Relaxed structures: In0.75Al0.25P/In0.4375Ga0.5625As on In0.4375Ga0.5625As(110)

Each layer is strained to the substrate's lattice, and an alloy is one quasirandom cell.

Bulk In0.75Al0.25P, strained in its (110) plane (4 Al, 12 In and 16 P atoms), relaxed in r2SCAN+rVV10:
32
Lattice="8.2604 0 0 0 11.682 0 0 0 8.1065" pbc="T T T"
P 2.067 10.084 0.913
P 2.075 4.363 1.014
P 6.186 4.391 1.006
In 0.017 5.862 0.991
In 4.114 5.857 0.991
P 6.197 10.173 1.015
In 0.022 11.638 0.997
In 4.111 11.639 0.998
P 0.007 1.467 3.05
In 2.083 2.934 3.101
In 6.174 2.941 3.102
P 0 7.247 3.147
P 4.13 7.218 3.138
In 2.082 8.726 3.09
In 6.178 8.724 3.095
P 4.118 1.377 3.151
P 2.066 4.571 5.067
P 6.194 4.597 5.083
Al 0.018 5.876 5.083
Al 4.112 5.869 5.084
P 6.091 10.318 5.069
In 0.019 11.642 5.082
Al 4.114 11.656 5.084
P 2.17 10.227 5.167
P 4.129 1.402 6.983
In 2.085 2.939 7.034
In 6.174 2.943 7.038
P 0.103 7.337 6.979
P 4.027 7.31 6.99
Al 2.084 8.732 7.04
In 6.179 8.722 7.041
P 0 1.493 7.083

Bulk In0.4375Ga0.5625As, strained in its (110) plane (16 As, 9 Ga and 7 In atoms), relaxed in r2SCAN+rVV10:
32
Lattice="8.2604 0 0 0 11.682 0 0 0 8.2628" pbc="T T T"
As 2.159 4.355 0.926
As 6.194 10.099 0.928
In 4.168 0.048 0.995
In 8.22 0.048 0.999
As 6.111 4.245 1.035
Ga 4.172 5.769 0.991
In 8.229 5.791 0.997
As 2.065 10.218 1.039
In 2.08 2.946 3.146
As 4.131 7.097 3.101
As 4.236 1.46 3.2
As 8.154 1.485 3.19
Ga 6.18 2.934 3.152
As 0.002 7.188 3.207
In 2.09 8.736 3.165
In 6.173 8.731 3.156
Ga 4.162 0.063 5.202
Ga 8.221 0.071 5.204
As 6.194 4.378 5.167
Ga 4.163 5.79 5.192
Ga 8.223 5.798 5.201
As 2.072 10.429 5.169
As 2.061 4.488 5.266
As 6.179 10.309 5.272
As -0.001 1.597 7.143
As 4.128 1.574 7.126
As 8.16 7.303 7.121
Ga 6.179 2.947 7.182
Ga 2.079 2.962 7.175
As 4.237 7.214 7.211
In 2.088 8.741 7.172
Ga 6.178 8.733 7.173

A superlattice of the two layers (8 Al, 32 As, 18 Ga, 38 In and 32 P atoms), relaxed in r2SCAN:
128
Lattice="8.2604 0 0 0 11.682 0 0 0 32.7384" pbc="T T T"
P 2.066 4.295 0.913
P 6.187 4.253 0.917
In 4.144 5.768 0.949
P 6.189 10.126 0.925
In 8.238 5.766 1.014
In 4.143 11.662 1.04
In 8.24 11.659 0.981
P 2.062 10.197 1.078
In 2.083 2.901 3.046
In 6.172 8.672 3.025
P 8.256 1.446 3.056
In 6.17 2.906 3.092
P 4.129 7.149 3.1
P 8.257 7.193 3.138
In 2.084 8.673 3.117
P 4.125 1.362 3.193
P 2.064 4.53 5.029
P 6.091 10.259 5.018
P 6.193 4.567 5.065
Al 0.018 5.838 5.078
Al 4.11 5.83 5.071
In 0.021 11.589 5.068
Al 4.118 11.606 5.09
P 2.174 10.177 5.187
P 4.133 1.359 6.977
In 2.086 2.894 6.999
In 6.176 2.901 7.018
P 0.106 7.293 6.971
P 4.027 7.26 6.988
Al 2.086 8.684 7.048
In 6.179 8.674 7.008
P 0 1.445 7.07
P 2.068 10.044 9.013
P 2.077 4.314 9.093
P 6.19 4.341 9.104
In 0.019 5.811 9.081
In 4.118 5.809 9.107
P 6.198 10.128 9.091
In 0.021 11.596 9.098
In 4.115 11.595 9.09
P 4.121 1.33 11.235
P 0.01 1.405 11.168
In 2.083 2.88 11.179
In 6.181 2.888 11.202
P 0.001 7.206 11.226
In 2.083 8.681 11.177
In 6.182 8.685 11.177
P 4.134 7.178 11.263
P 2.067 4.537 13.129
P 6.199 4.559 13.174
Al 0.019 5.83 13.154
Al 4.117 5.815 13.208
P 6.093 10.264 13.168
In 0.026 11.592 13.222
Al 4.12 11.605 13.161
P 2.185 10.169 13.257
P 4.133 1.394 15.019
P 0.102 7.295 15.032
In 2.105 2.932 15.107
In 6.162 2.935 15.148
Al 2.105 8.639 15.099
In 6.16 8.633 15.116
P 0.004 1.513 15.185
P 4.037 7.174 15.194
As 2.064 10.096 17.085
In 0.008 0.026 17.231
In 4.126 0.021 17.164
As 2.164 4.422 17.249
In 0.004 5.887 17.179
Ga 4.124 5.871 17.229
As 6.199 10.148 17.233
As 6.098 4.393 17.332
As 4.124 7.171 19.346
In 2.081 8.797 19.347
As 4.224 1.481 19.367
As 8.157 1.514 19.397
In 2.076 2.976 19.42
Ga 6.173 2.981 19.371
As 0.002 7.241 19.424
In 6.174 8.781 19.442
Ga 4.16 0.118 21.403
Ga 8.218 0.127 21.426
As 6.19 4.405 21.399
Ga 4.162 5.831 21.41
Ga 8.219 5.833 21.412
As 2.067 10.483 21.359
As 2.061 4.53 21.519
As 6.179 10.368 21.532
As 4.128 1.613 23.347
As 8.158 7.345 23.337
As 0.002 1.64 23.371
Ga 2.081 3.004 23.423
Ga 6.181 2.987 23.418
As 4.237 7.261 23.423
In 2.088 8.789 23.368
Ga 6.179 8.78 23.418
As 2.161 4.402 25.43
As 6.193 10.14 25.438
In 4.163 0.087 25.486
In 8.224 0.084 25.482
As 6.112 4.298 25.52
Ga 4.172 5.817 25.46
In 8.234 5.843 25.488
As 2.064 10.248 25.519
Ga 6.177 2.986 27.633
As 4.131 7.135 27.562
As 4.235 1.506 27.695
As 8.156 1.544 27.657
In 2.083 2.999 27.652
As 0.003 7.225 27.711
In 2.092 8.776 27.662
In 6.172 8.768 27.664
Ga 4.163 5.837 29.648
Ga 4.163 0.116 29.708
Ga 8.223 0.124 29.655
As 6.192 4.408 29.66
Ga 8.223 5.839 29.713
As 2.067 10.483 29.657
As 2.064 4.519 29.791
As 6.19 10.366 29.759
As 0 1.582 31.626
As 8.154 7.344 31.646
As 4.228 7.355 31.581
As 4.127 1.585 31.673
Ga 2.063 2.976 31.7
Ga 6.194 2.963 31.672
In 2.058 8.828 31.688
Ga 6.194 8.83 31.689
